Relaxed structures from a DFT study of a vacancy on an inner site of N in free-standing monolayer WSi2N4

They can include metastable forms and reference structures, such as a clean host or a free molecule. Learned potentials proposed many of the starting structures, and made any amorphous part.

A slab (N143Si72W36, charge +1), relaxed in rev-vdW-DF2:
251
Lattice="17.4433 0 0 -8.7216 15.1063 0 0 0 23" pbc="T T F"
N 1.452 0.84 8.007
N 4.359 0.84 8.015
N 7.267 0.84 8.013
N 10.176 0.84 8.014
N 13.084 0.84 8.016
N 15.991 0.84 8.007
N 0 3.355 8.007
N 2.908 3.358 8.008
N 5.814 3.357 8.013
N 8.722 3.357 8.012
N 11.629 3.357 8.013
N 14.535 3.358 8.008
N -1.454 5.873 8.015
N 1.454 5.873 8.015
N 4.361 5.875 8.013
N 7.268 5.875 8.012
N 10.175 5.875 8.012
N 13.082 5.875 8.013
N -2.907 8.391 8.013
N 0 8.39 8.016
N 2.907 8.391 8.013
N 5.815 8.392 8.012
N 8.722 8.392 8.012
N 11.629 8.392 8.012
N -4.362 10.91 8.013
N -1.454 10.91 8.014
N 1.454 10.91 8.014
N 4.362 10.91 8.013
N 7.268 10.91 8.013
N 10.175 10.91 8.012
N -5.816 13.429 8.015
N -2.909 13.429 8.016
N 0 13.428 8.014
N 2.91 13.429 8.016
N 5.816 13.429 8.015
N 8.722 13.427 8.008
Si 0 1.679 8.501
Si 2.906 1.68 8.491
Si 5.816 1.68 8.503
Si 8.722 1.679 8.503
Si 11.628 1.68 8.503
Si 14.537 1.68 8.491
Si -1.454 4.195 8.491
Si 1.454 4.195 8.491
Si 4.363 4.198 8.501
Si 7.269 4.197 8.503
Si 10.174 4.197 8.503
Si 13.08 4.198 8.501
Si -2.909 6.714 8.503
Si 0 6.713 8.506
Si 2.909 6.714 8.503
Si 5.816 6.714 8.503
Si 8.722 6.714 8.503
Si 11.628 6.714 8.503
Si -4.361 9.231 8.503
Si -1.454 9.231 8.504
Si 1.454 9.231 8.504
Si 4.361 9.231 8.503
Si 7.268 9.23 8.503
Si 10.175 9.23 8.503
Si -5.815 11.748 8.503
Si -2.908 11.749 8.504
Si 0 11.749 8.505
Si 2.908 11.749 8.504
Si 5.815 11.748 8.503
Si 8.722 11.747 8.501
Si -7.27 14.268 8.491
Si -4.362 14.268 8.506
Si -1.454 14.268 8.504
Si 1.454 14.268 8.504
Si 4.362 14.268 8.506
Si 7.27 14.268 8.491
N 2.893 1.692 10.244
N 8.722 1.679 10.25
N 14.551 1.692 10.244
N -1.458 4.177 10.244
N 1.458 4.177 10.244
N 4.359 4.195 10.249
N 7.268 4.196 10.25
N 10.176 4.196 10.25
N 13.084 4.195 10.25
N 5.814 6.714 10.249
N 8.722 6.714 10.249
N 11.629 6.713 10.249
N -4.361 9.231 10.25
N 4.361 9.231 10.25
N 7.268 9.232 10.249
N 10.175 9.232 10.249
N 8.722 11.752 10.249
N -7.287 14.273 10.244
N 7.287 14.273 10.244
N 0 1.679 10.252
N 5.812 1.679 10.25
N 11.631 1.679 10.25
N -2.906 6.711 10.25
N 0 6.702 10.253
N 2.906 6.712 10.25
N -1.454 9.229 10.251
N 1.454 9.229 10.251
N 0 11.749 10.251
N -5.816 11.751 10.25
N -2.91 11.751 10.25
N 2.91 11.751 10.251
N 5.816 11.751 10.25
N -4.371 14.273 10.253
N -1.456 14.269 10.251
N 1.456 14.269 10.251
N 4.372 14.273 10.253
W 0 0.007 11.5
W 2.89 0.01 11.503
W 5.811 0.002 11.502
W 8.722 0.001 11.502
W 11.632 0.002 11.502
W 14.553 0.01 11.503
W -1.447 2.514 11.5
W 1.447 2.514 11.499
W 4.36 2.52 11.503
W 7.268 2.518 11.502
W 10.176 2.518 11.502
W 13.084 2.52 11.503
W 0 5.016 11.503
W 2.908 5.033 11.503
W 5.815 5.036 11.502
W 8.722 5.036 11.502
W 11.628 5.036 11.502
W 14.535 5.033 11.503
W -1.453 7.549 11.502
W 1.453 7.549 11.502
W -4.361 7.553 11.502
W 4.361 7.553 11.502
W 7.268 7.553 11.502
W 10.175 7.553 11.502
W -5.815 10.071 11.502
W -2.908 10.071 11.502
W 0 10.069 11.502
W 2.908 10.071 11.502
W 5.815 10.071 11.502
W 8.722 10.07 11.502
W -4.364 12.591 11.502
W -1.455 12.589 11.502
W 1.455 12.589 11.502
W 4.364 12.591 11.502
W 7.271 12.589 11.503
W 10.173 12.589 11.502
N 2.896 1.688 12.749
N 14.547 1.688 12.749
N -1.456 4.182 12.749
N 1.456 4.182 12.749
N -7.282 14.272 12.749
N 7.282 14.272 12.749
N 5.812 1.679 12.754
N 8.722 1.679 12.755
N 11.631 1.679 12.754
N 4.361 4.196 12.756
N 7.268 4.196 12.755
N 10.176 4.196 12.755
N 13.083 4.196 12.756
N -2.906 6.712 12.754
N 0 6.701 12.752
N 2.906 6.712 12.754
N 5.814 6.714 12.755
N 8.722 6.714 12.755
N 11.629 6.714 12.755
N -4.361 9.231 12.755
N -1.453 9.229 12.754
N 1.453 9.229 12.754
N 4.361 9.231 12.755
N 7.268 9.232 12.755
N 10.175 9.232 12.755
N 0 11.749 12.753
N 8.722 11.75 12.756
N -5.816 11.751 12.754
N -2.91 11.751 12.754
N 2.91 11.751 12.754
N 5.816 11.751 12.754
N -4.372 14.274 12.752
N -1.456 14.268 12.754
N 1.456 14.268 12.754
N 4.372 14.274 12.752
Si 0 1.678 14.405
Si 2.911 1.685 14.495
Si 5.815 1.68 14.501
Si 8.722 1.679 14.501
Si 11.628 1.68 14.501
Si 14.532 1.685 14.495
Si -1.461 4.197 14.495
Si 1.461 4.197 14.495
Si 4.366 4.199 14.502
Si 7.27 4.197 14.501
Si 10.174 4.197 14.501
Si 13.077 4.199 14.502
Si -2.909 6.714 14.501
Si 0 6.712 14.497
Si 2.909 6.714 14.501
Si 5.816 6.715 14.501
Si 8.722 6.714 14.501
Si 11.627 6.715 14.501
Si -4.361 9.231 14.501
Si -1.454 9.231 14.499
Si 1.454 9.231 14.499
Si 4.361 9.231 14.501
Si 7.268 9.23 14.501
Si 10.175 9.23 14.501
Si -5.816 11.748 14.501
Si -2.908 11.75 14.499
Si 0 11.749 14.499
Si 2.908 11.75 14.499
Si 5.815 11.748 14.501
Si 8.722 11.744 14.502
Si -7.271 14.26 14.495
Si -4.362 14.268 14.497
Si -1.454 14.267 14.499
Si 1.454 14.267 14.499
Si 4.362 14.268 14.497
Si 7.271 14.26 14.495
N 1.436 0.849 14.945
N 16.007 0.849 14.946
N 0 3.337 14.945
N 4.354 0.841 14.989
N 7.266 0.84 14.991
N 10.177 0.84 14.991
N 13.089 0.841 14.989
N 2.908 3.357 14.99
N 5.815 3.357 14.993
N 8.722 3.357 14.993
N 11.628 3.357 14.993
N 14.535 3.357 14.991
N -1.452 5.868 14.989
N 1.452 5.868 14.989
N 4.361 5.875 14.993
N 7.268 5.875 14.993
N 10.175 5.875 14.993
N 13.082 5.875 14.993
N -2.907 8.391 14.991
N 0 8.388 14.989
N 2.907 8.391 14.991
N 5.814 8.392 14.993
N 8.722 8.392 14.993
N 11.629 8.393 14.993
N -4.362 10.911 14.991
N -1.454 10.91 14.99
N 1.454 10.91 14.99
N 4.362 10.912 14.991
N 7.268 10.91 14.993
N 10.175 10.91 14.993
N -5.819 13.432 14.989
N -2.911 13.43 14.989
N 0 13.429 14.99
N 2.911 13.43 14.989
N 5.819 13.432 14.989
N 8.722 13.427 14.99

A slab (N143Si72W36, net moment 1 μB), relaxed in rev-vdW-DF2:
251
Lattice="17.4433 0 0 -8.7216 15.1063 0 0 0 23" pbc="T T F"
N 1.457 0.837 7.67
N 4.362 0.839 7.695
N 7.268 0.84 7.7
N 10.175 0.84 7.701
N 13.081 0.839 7.695
N 15.986 0.837 7.671
N 0 3.361 7.67
N 2.909 3.358 7.689
N 5.815 3.358 7.7
N 8.722 3.358 7.701
N 11.629 3.358 7.701
N 14.534 3.358 7.689
N -1.454 5.876 7.695
N 1.454 5.876 7.695
N 4.361 5.874 7.7
N 7.268 5.875 7.701
N 10.175 5.875 7.701
N 13.082 5.874 7.7
N -2.908 8.392 7.7
N 0 8.392 7.7
N 2.908 8.392 7.7
N 5.815 8.392 7.701
N 8.722 8.392 7.701
N 11.628 8.392 7.701
N -4.362 10.91 7.7
N -1.454 10.91 7.699
N 1.454 10.91 7.7
N 4.362 10.91 7.7
N 7.269 10.91 7.7
N 10.175 10.91 7.7
N -5.814 13.427 7.695
N -2.908 13.428 7.7
N 0 13.428 7.7
N 2.908 13.428 7.7
N 5.814 13.427 7.695
N 8.722 13.426 7.689
Si 0 1.679 8.16
Si 2.906 1.678 8.179
Si 5.814 1.679 8.197
Si 8.722 1.679 8.198
Si 11.629 1.679 8.197
Si 14.538 1.678 8.18
Si -1.452 4.195 8.179
Si 1.452 4.195 8.179
Si 4.361 4.196 8.197
Si 7.268 4.197 8.199
Si 10.175 4.197 8.199
Si 13.083 4.196 8.197
Si -2.908 6.713 8.197
Si 0 6.713 8.195
Si 2.908 6.713 8.197
Si 5.815 6.714 8.198
Si 8.722 6.714 8.199
Si 11.629 6.714 8.198
Si -4.361 9.231 8.197
Si -1.454 9.231 8.196
Si 1.454 9.231 8.197
Si 4.361 9.231 8.198
Si 7.268 9.231 8.198
Si 10.175 9.231 8.198
Si -5.815 11.749 8.196
Si -2.908 11.749 8.196
Si 0 11.75 8.197
Si 2.908 11.749 8.197
Si 5.815 11.749 8.197
Si 8.722 11.75 8.197
Si -7.268 14.269 8.179
Si -4.361 14.267 8.195
Si -1.454 14.268 8.197
Si 1.454 14.268 8.197
Si 4.361 14.267 8.196
Si 7.268 14.269 8.179
N 0 1.679 9.897
N 2.895 1.686 9.925
N 5.81 1.68 9.94
N 8.722 1.679 9.941
N 11.634 1.68 9.941
N 14.548 1.686 9.925
N -1.454 4.182 9.925
N 1.454 4.182 9.925
N 4.357 4.194 9.941
N 7.266 4.196 9.942
N 10.177 4.196 9.942
N 13.087 4.194 9.941
N -2.906 6.709 9.94
N 0 6.706 9.939
N 2.906 6.709 9.94
N 5.814 6.712 9.942
N 8.722 6.714 9.942
N 11.63 6.712 9.942
N -4.362 9.231 9.941
N -1.454 9.23 9.94
N 1.454 9.23 9.94
N 4.362 9.231 9.941
N 7.269 9.233 9.942
N 10.174 9.233 9.942
N 0 11.75 9.94
N -5.818 11.753 9.94
N -2.909 11.75 9.94
N 2.909 11.751 9.94
N 5.818 11.753 9.94
N 8.722 11.754 9.941
N -7.281 14.274 9.925
N -4.368 14.271 9.939
N -1.455 14.268 9.94
N 1.455 14.268 9.94
N 4.368 14.271 9.939
N 7.281 14.274 9.925
W 0 0.028 11.162
W 2.89 0.01 11.187
W 5.81 0.002 11.191
W 8.722 0.001 11.192
W 11.634 0.002 11.191
W 14.553 0.01 11.188
W -1.43 2.504 11.162
W 1.429 2.504 11.162
W 4.35 2.517 11.194
W 7.265 2.517 11.193
W 10.178 2.517 11.194
W 13.092 2.517 11.194
W -2.902 5.027 11.194
W 0 5.016 11.188
W 2.902 5.027 11.194
W 5.811 5.033 11.195
W 8.722 5.035 11.195
W 11.632 5.033 11.195
W -1.453 7.548 11.19
W 1.453 7.548 11.19
W -4.359 7.551 11.193
W 4.359 7.551 11.193
W 7.268 7.553 11.195
W 10.176 7.553 11.195
W -5.815 10.073 11.193
W -2.908 10.071 11.192
W 0 10.069 11.192
W 2.908 10.071 11.192
W 5.815 10.073 11.193
W 8.722 10.075 11.195
W -7.273 12.598 11.193
W -4.365 12.592 11.19
W -1.455 12.589 11.192
W 1.455 12.589 11.192
W 4.365 12.592 11.191
W 7.273 12.598 11.194
N 2.86 1.678 12.441
N 5.809 1.678 12.443
N 8.722 1.678 12.445
N 11.634 1.678 12.444
N 14.582 1.678 12.442
N -1.429 4.156 12.441
N 1.429 4.156 12.441
N 4.354 4.192 12.448
N 7.266 4.195 12.447
N 10.177 4.195 12.447
N 13.09 4.192 12.448
N -2.905 6.71 12.443
N 0 6.702 12.438
N 2.905 6.71 12.443
N 5.812 6.713 12.447
N 8.722 6.714 12.448
N 11.631 6.713 12.447
N -4.361 9.232 12.445
N -1.453 9.229 12.443
N 1.453 9.229 12.443
N 4.361 9.232 12.445
N 7.268 9.234 12.447
N 10.175 9.234 12.446
N 0 11.749 12.443
N -5.817 11.754 12.443
N -2.91 11.751 12.443
N 2.91 11.751 12.443
N 5.817 11.754 12.443
N 8.722 11.757 12.447
N -7.29 14.308 12.44
N -4.371 14.273 12.438
N -1.456 14.268 12.443
N 1.456 14.268 12.443
N 4.371 14.273 12.439
N 7.291 14.308 12.441
Si 2.877 1.679 14.185
Si 5.807 1.679 14.187
Si 8.722 1.678 14.19
Si 11.636 1.678 14.187
Si 14.566 1.679 14.186
Si -1.439 4.17 14.185
Si 1.439 4.17 14.185
Si 4.355 4.193 14.193
Si 7.266 4.195 14.191
Si 10.177 4.195 14.191
Si 13.089 4.192 14.193
Si -2.904 6.707 14.186
Si 0 6.703 14.182
Si 2.904 6.707 14.186
Si 5.813 6.713 14.191
Si 8.722 6.714 14.192
Si 11.631 6.713 14.191
Si -4.361 9.232 14.189
Si -1.454 9.228 14.187
Si 1.453 9.228 14.187
Si 4.361 9.232 14.189
Si 7.268 9.234 14.191
Si 10.175 9.234 14.191
Si 0 11.749 14.187
Si -5.818 11.756 14.186
Si -2.91 11.751 14.187
Si 2.91 11.751 14.187
Si 5.818 11.756 14.187
Si 8.722 11.756 14.192
Si -7.283 14.293 14.185
Si -4.371 14.273 14.183
Si -1.457 14.269 14.187
Si 1.457 14.269 14.188
Si 4.37 14.273 14.184
Si 7.283 14.293 14.185
N 1.452 0.84 14.744
N 4.348 0.846 14.671
N 7.264 0.841 14.684
N 10.179 0.841 14.684
N 13.095 0.845 14.672
N 15.99 0.84 14.746
N 0 3.355 14.744
N 2.9 3.353 14.687
N 5.811 3.356 14.687
N 8.722 3.357 14.687
N 11.632 3.356 14.687
N 14.543 3.352 14.689
N -1.453 5.86 14.671
N 1.453 5.861 14.67
N 4.359 5.872 14.686
N 7.267 5.874 14.688
N 10.176 5.874 14.688
N 13.084 5.872 14.686
N -2.907 8.389 14.683
N 0 8.385 14.68
N 2.907 8.388 14.684
N 5.814 8.392 14.686
N 8.722 8.393 14.687
N 11.629 8.392 14.686
N -4.364 10.912 14.683
N -1.455 10.909 14.682
N 1.455 10.909 14.682
N 4.364 10.912 14.684
N 7.269 10.913 14.686
N 10.174 10.913 14.686
N -5.826 13.435 14.67
N -2.914 13.432 14.68
N 0 13.429 14.683
N 2.914 13.432 14.681
N 5.826 13.436 14.672
N 8.722 13.437 14.688
Si -0.001 1.678 15.33

A slab (N143Si72W36, charge -1, net moment 2 μB), relaxed in rev-vdW-DF2:
251
Lattice="17.4433 0 0 -8.7216 15.1063 0 0 0 23" pbc="T T F"
N 1.447 0.843 8.028
N 4.358 0.84 8.003
N 7.268 0.838 7.998
N 10.175 0.838 7.998
N 13.085 0.84 8.004
N 15.996 0.843 8.028
N 0 3.349 8.028
N 2.906 3.356 8.007
N 5.814 3.356 7.998
N 8.722 3.356 7.998
N 11.629 3.356 7.998
N 14.537 3.356 8.008
N -1.453 5.872 8.003
N 1.453 5.872 8.003
N 4.36 5.875 7.998
N 7.268 5.874 7.998
N 10.175 5.874 7.998
N 13.083 5.875 7.998
N -2.906 8.393 7.998
N 0 8.391 8.002
N 2.906 8.393 7.998
N 5.814 8.393 7.998
N 8.722 8.393 7.998
N 11.63 8.393 7.998
N -4.36 10.911 7.998
N -1.453 10.91 8
N 1.453 10.91 8
N 4.36 10.911 7.998
N 7.267 10.91 7.998
N 10.176 10.91 7.998
N -5.816 13.43 8.003
N -2.908 13.429 8.002
N 0 13.428 8
N 2.909 13.429 8.002
N 5.816 13.43 8.003
N 8.722 13.429 8.007
Si 2.904 1.679 8.52
Si 5.813 1.677 8.503
Si 8.722 1.677 8.502
Si 11.631 1.677 8.503
Si 14.54 1.679 8.52
Si -1.452 4.193 8.52
Si 1.452 4.193 8.52
Si 4.359 4.195 8.504
Si 7.267 4.195 8.502
Si 10.176 4.195 8.502
Si 13.084 4.195 8.504
Si -2.905 6.713 8.503
Si 0 6.711 8.509
Si 2.906 6.713 8.503
Si 5.813 6.714 8.502
Si 8.722 6.714 8.502
Si 11.63 6.714 8.502
Si -4.36 9.232 8.502
Si -1.453 9.231 8.504
Si 1.453 9.231 8.504
Si 4.36 9.232 8.502
Si 7.267 9.233 8.502
Si 10.176 9.233 8.502
Si 0 11.749 8.504
Si -5.814 11.751 8.503
Si -2.907 11.75 8.504
Si 2.908 11.75 8.504
Si 5.814 11.751 8.503
Si 8.722 11.751 8.504
Si -7.27 14.27 8.52
Si -4.364 14.269 8.509
Si -1.454 14.267 8.504
Si 1.454 14.267 8.504
Si 4.364 14.269 8.509
Si 7.27 14.27 8.52
Si 0 1.679 8.569
N 5.82 1.676 10.243
N 8.722 1.677 10.243
N 11.624 1.676 10.243
N 4.364 4.198 10.243
N 7.27 4.196 10.243
N 10.174 4.196 10.243
N 13.079 4.198 10.243
N -2.907 6.72 10.243
N 0 6.713 10.249
N 2.907 6.72 10.243
N 5.815 6.716 10.242
N 8.722 6.714 10.243
N 11.629 6.715 10.243
N -4.359 9.233 10.243
N -1.453 9.233 10.245
N 1.453 9.233 10.245
N 4.359 9.233 10.243
N 7.267 9.231 10.243
N 10.177 9.23 10.243
N -5.809 11.747 10.243
N -2.906 11.749 10.245
N 0 11.749 10.245
N 2.906 11.749 10.245
N 5.809 11.747 10.243
N 8.722 11.746 10.243
N -4.362 14.268 10.249
N -1.453 14.266 10.245
N 1.453 14.266 10.245
N 4.362 14.268 10.249
N 0 1.679 10.313
N 2.91 1.673 10.254
N 14.534 1.673 10.255
N -1.45 4.201 10.255
N 1.45 4.201 10.255
N -7.262 14.267 10.255
N 7.262 14.267 10.255
W 2.904 0.002 11.506
W 5.816 -0.001 11.5
W 8.722 -0.001 11.499
W 11.628 -0.001 11.5
W 14.539 0.002 11.507
W 1.466 2.525 11.542
W 4.369 2.518 11.495
W 7.27 2.517 11.497
W 10.173 2.517 11.497
W 13.075 2.518 11.495
W 15.978 2.525 11.544
W -2.911 5.042 11.495
W 0 5.032 11.507
W 2.912 5.042 11.495
W 5.817 5.037 11.495
W 8.722 5.035 11.496
W 11.627 5.037 11.496
W -4.361 7.555 11.497
W -1.453 7.555 11.5
W 1.453 7.555 11.5
W 4.361 7.555 11.497
W 7.268 7.553 11.496
W 10.175 7.553 11.496
W -5.813 10.07 11.497
W -2.906 10.071 11.499
W 0 10.072 11.499
W 2.906 10.071 11.499
W 5.813 10.07 11.497
W 8.722 10.068 11.495
W -7.265 12.582 11.495
W -4.359 12.588 11.5
W -1.453 12.588 11.499
W 1.453 12.588 11.499
W 4.359 12.588 11.5
W 7.265 12.582 11.495
W 8.722 15.092 11.543
N 2.945 1.686 12.748
N 14.498 1.685 12.748
N -1.478 4.226 12.748
N 1.479 4.225 12.748
N 4.367 4.2 12.748
N 7.27 4.197 12.749
N 10.174 4.197 12.749
N 13.076 4.2 12.748
N 5.815 6.715 12.749
N 8.722 6.714 12.749
N 11.628 6.715 12.749
N 7.268 9.23 12.749
N 10.176 9.23 12.749
N 8.722 11.742 12.748
N -7.256 14.231 12.748
N 7.256 14.231 12.748
N 5.819 1.678 12.752
N 8.722 1.678 12.752
N 11.624 1.678 12.752
N -2.909 6.719 12.752
N 0 6.716 12.755
N 2.909 6.719 12.751
N -4.36 9.232 12.751
N -1.453 9.233 12.753
N 1.453 9.233 12.753
N 4.36 9.232 12.751
N -5.811 11.746 12.751
N -2.906 11.749 12.753
N 0 11.749 12.753
N 2.906 11.749 12.753
N 5.811 11.746 12.752
N -4.359 14.266 12.755
N -1.453 14.266 12.753
N 1.452 14.266 12.753
N 4.359 14.266 12.755
Si -0.002 1.679 13.977
Si 2.884 1.677 14.487
Si 5.805 1.677 14.496
Si 8.721 1.677 14.494
Si 11.638 1.677 14.496
Si 14.558 1.677 14.487
Si -1.441 4.177 14.487
Si 1.441 4.177 14.487
Si 4.355 4.193 14.491
Si 7.266 4.195 14.491
Si 10.177 4.195 14.491
Si 13.088 4.193 14.491
Si -2.901 6.707 14.496
Si 0 6.705 14.499
Si 2.901 6.707 14.496
Si 5.812 6.713 14.491
Si 8.722 6.714 14.491
Si 11.631 6.713 14.491
Si -4.36 9.232 14.494
Si -1.453 9.23 14.495
Si 1.453 9.23 14.495
Si 4.36 9.232 14.494
Si 7.267 9.234 14.491
Si 10.176 9.234 14.491
Si 0 11.749 14.496
Si -5.817 11.758 14.496
Si -2.909 11.751 14.495
Si 2.908 11.751 14.495
Si 5.817 11.758 14.496
Si 8.722 11.756 14.491
Si -7.278 14.288 14.487
Si -4.369 14.272 14.499
Si -1.456 14.267 14.495
Si 1.456 14.267 14.496
Si 4.369 14.272 14.499
Si 7.278 14.287 14.487
N 1.409 0.865 14.872
N 16.033 0.864 14.873
N 0 3.306 14.873
N 4.353 0.841 15.001
N 7.266 0.84 14.996
N 10.177 0.84 14.996
N 13.089 0.841 15.002
N 2.908 3.358 14.99
N 5.814 3.357 14.994
N 8.722 3.357 14.994
N 11.629 3.357 14.994
N 14.535 3.357 14.99
N -1.452 5.867 15.002
N 1.452 5.868 15.001
N 4.361 5.874 14.993
N 7.268 5.875 14.993
N 10.175 5.875 14.993
N 13.082 5.874 14.993
N -2.907 8.391 14.996
N 0 8.39 14.997
N 2.907 8.391 14.996
N 5.814 8.392 14.994
N 8.722 8.393 14.992
N 11.629 8.392 14.994
N -4.362 10.912 14.996
N -1.454 10.91 14.997
N 1.454 10.91 14.997
N 4.362 10.911 14.996
N 7.268 10.91 14.993
N 10.175 10.91 14.993
N -5.82 13.433 15.001
N -2.909 13.429 14.997
N 0 13.428 14.997
N 2.909 13.429 14.998
N 5.819 13.433 15.002
N 8.721 13.427 14.99

A slab (N143Si72W36, charge -2, net moment 1 μB), relaxed in rev-vdW-DF2:
251
Lattice="17.4433 0 0 -8.7216 15.1063 0 0 0 23" pbc="T T F"
N 1.448 0.846 8.034
N 4.36 0.84 7.995
N 7.27 0.837 7.988
N 10.177 0.838 7.991
N 13.087 0.84 7.999
N 16.001 0.846 8.037
N 0.003 3.349 8.034
N 2.907 3.357 8.005
N 5.817 3.356 7.988
N 8.724 3.356 7.989
N 11.631 3.356 7.992
N 14.54 3.356 8.006
N -1.452 5.872 7.997
N 1.454 5.874 7.995
N 4.361 5.877 7.988
N 7.269 5.875 7.989
N 10.177 5.875 7.99
N 13.084 5.875 7.992
N -2.906 8.393 7.991
N 0 8.392 7.995
N 2.907 8.396 7.988
N 5.814 8.395 7.989
N 8.722 8.394 7.99
N 11.63 8.393 7.991
N -4.36 10.911 7.991
N -1.453 10.911 7.993
N 1.454 10.912 7.992
N 4.361 10.913 7.991
N 7.268 10.913 7.992
N 10.176 10.912 7.992
N -5.816 13.431 7.997
N -2.908 13.429 7.995
N 0.001 13.427 7.992
N 2.909 13.429 7.995
N 5.818 13.432 7.999
N 8.723 13.432 8.006
Si 2.905 1.68 8.532
Si 5.813 1.677 8.5
Si 8.723 1.677 8.5
Si 11.633 1.677 8.505
Si 14.543 1.68 8.53
Si -1.448 4.192 8.535
Si 1.453 4.194 8.532
Si 4.359 4.196 8.502
Si 7.268 4.195 8.499
Si 10.178 4.195 8.501
Si 13.088 4.194 8.506
Si -2.903 6.712 8.504
Si 0.001 6.71 8.509
Si 2.905 6.714 8.5
Si 5.813 6.715 8.499
Si 8.723 6.715 8.5
Si 11.632 6.714 8.501
Si -4.359 9.233 8.502
Si -1.453 9.231 8.504
Si 1.453 9.232 8.503
Si 4.36 9.234 8.5
Si 7.268 9.235 8.501
Si 10.176 9.235 8.501
Si 0 11.75 8.503
Si -5.814 11.755 8.504
Si -2.908 11.751 8.504
Si 2.908 11.751 8.504
Si 5.815 11.754 8.505
Si 8.722 11.755 8.506
Si -7.269 14.274 8.535
Si -4.364 14.27 8.51
Si -1.454 14.267 8.503
Si 1.456 14.267 8.504
Si 4.365 14.27 8.512
Si 7.272 14.273 8.53
Si 0.004 1.681 8.598
N 5.826 1.674 10.237
N 8.724 1.675 10.239
N 11.623 1.674 10.242
N 4.37 4.202 10.236
N 7.273 4.196 10.237
N 10.175 4.195 10.238
N 13.079 4.197 10.241
N -2.907 6.719 10.241
N 0 6.716 10.247
N 2.909 6.727 10.237
N 5.817 6.718 10.237
N 8.723 6.715 10.238
N 11.629 6.716 10.239
N -4.359 9.233 10.24
N -1.453 9.234 10.242
N 1.452 9.236 10.241
N 4.359 9.235 10.239
N 7.267 9.232 10.238
N 10.177 9.231 10.239
N -5.81 11.748 10.241
N -2.905 11.749 10.242
N 0 11.749 10.242
N 2.904 11.749 10.242
N 5.807 11.747 10.242
N 8.721 11.747 10.242
N -4.359 14.266 10.247
N -1.451 14.264 10.241
N 1.452 14.264 10.242
N 4.357 14.265 10.248
N 0.005 1.682 10.337
N 2.924 1.662 10.259
N 14.529 1.67 10.26
N -1.446 4.203 10.261
N 1.448 4.219 10.259
N -7.259 14.271 10.261
N 7.257 14.265 10.26
W 2.91 0.003 11.508
W 4.378 2.518 11.488
W 7.273 2.517 11.493
W 10.173 2.516 11.495
W 13.073 2.516 11.497
W -2.91 5.039 11.493
W 0.004 5.037 11.508
W 2.916 5.05 11.488
W 5.82 5.039 11.49
W 8.723 5.036 11.491
W 11.628 5.036 11.493
W -4.36 7.555 11.494
W -1.453 7.556 11.498
W 1.453 7.558 11.497
W 4.362 7.558 11.493
W 7.269 7.554 11.491
W 10.176 7.554 11.492
W -5.813 10.071 11.494
W -2.906 10.071 11.497
W -0.001 10.072 11.497
W 2.905 10.072 11.496
W 5.812 10.07 11.495
W 8.721 10.07 11.493
W -7.266 12.585 11.494
W -4.358 12.588 11.498
W -1.453 12.588 11.497
W 1.452 12.588 11.498
W 4.356 12.587 11.5
W 7.261 12.582 11.497
W -2.903 15.103 11.497
W 0 15.104 11.496
W 2.903 15.103 11.5
W 5.809 15.103 11.512
W 1.485 2.535 11.565
W 15.968 2.503 11.564
W 8.698 15.096 11.565
N 2.978 1.683 12.744
N 5.826 1.677 12.748
N 8.722 1.677 12.749
N -1.485 4.228 12.747
N 4.373 4.203 12.741
N 7.272 4.198 12.744
N 10.173 4.197 12.746
N 13.075 4.201 12.746
N 1.493 4.255 12.744
N -2.91 6.719 12.749
N 2.912 6.725 12.748
N 5.817 6.717 12.744
N 8.722 6.714 12.744
N 11.627 6.715 12.746
N -4.361 9.232 12.749
N 4.36 9.233 12.749
N 7.268 9.23 12.746
N 10.176 9.23 12.746
N -5.811 11.745 12.749
N 8.721 11.741 12.746
N -7.257 14.225 12.747
N 11.619 1.677 12.752
N 14.481 1.677 12.759
N 0 6.721 12.755
N -1.454 9.234 12.751
N 1.453 9.235 12.752
N -2.905 11.748 12.751
N -0.001 11.749 12.752
N 2.903 11.748 12.753
N 5.808 11.742 12.752
N 7.24 14.22 12.759
N -4.354 14.264 12.755
N -1.451 14.265 12.752
N 1.45 14.264 12.753
N 4.351 14.262 12.76
Si 0.043 1.705 13.788
Si 2.87 1.674 14.476
Si 5.8 1.674 14.492
Si 8.72 1.676 14.49
Si 11.64 1.674 14.495
Si 14.577 1.665 14.5
Si -1.437 4.168 14.486
Si 1.432 4.166 14.475
Si 4.35 4.19 14.482
Si 7.264 4.193 14.484
Si 10.177 4.193 14.486
Si 13.092 4.188 14.488
Si -2.9 6.704 14.492
Si 0 6.699 14.499
Si 2.897 6.704 14.491
Si 5.81 6.712 14.484
Si 8.721 6.713 14.485
Si 11.632 6.712 14.486
Si -4.36 9.232 14.49
Si -1.453 9.228 14.493
Si 1.451 9.228 14.493
Si 4.358 9.232 14.49
Si 7.266 9.235 14.486
Si 10.175 9.235 14.486
Si -0.002 11.749 14.494
Si -5.819 11.761 14.492
Si -2.911 11.752 14.493
Si 2.907 11.751 14.495
Si 5.816 11.762 14.495
Si 8.719 11.762 14.488
Si -7.284 14.296 14.487
Si -4.374 14.274 14.499
Si -1.458 14.267 14.493
Si 1.455 14.266 14.495
Si 4.37 14.273 14.505
Si 7.277 14.309 14.501
N 1.41 0.859 14.858
N 16.033 0.864 14.892
N -0.005 3.309 14.857
N 4.355 0.841 15.006
N 7.266 0.839 14.997
N 10.174 0.839 14.998
N 13.083 0.839 15.012
N 2.908 3.357 14.985
N 5.813 3.357 14.991
N 8.72 3.357 14.993
N 11.627 3.357 14.994
N 14.531 3.356 14.993
N -1.455 5.869 15.004
N 1.452 5.869 15.006
N 4.36 5.874 14.991
N 7.267 5.874 14.991
N 10.174 5.874 14.992
N 13.081 5.874 14.993
N -2.909 8.391 14.997
N -0.001 8.391 15
N 2.906 8.391 14.997
N 5.813 8.392 14.993
N 8.721 8.392 14.992
N 11.627 8.392 14.994
N -4.363 10.91 14.997
N -1.455 10.909 15
N 1.452 10.909 15
N 4.36 10.91 14.998
N 7.267 10.909 14.994
N 10.173 10.909 14.994
N -5.82 13.429 15.004
N -2.909 13.428 15.001
N -0.002 13.427 15
N 2.904 13.426 15.003
N 5.814 13.428 15.012
N 8.719 13.424 14.994
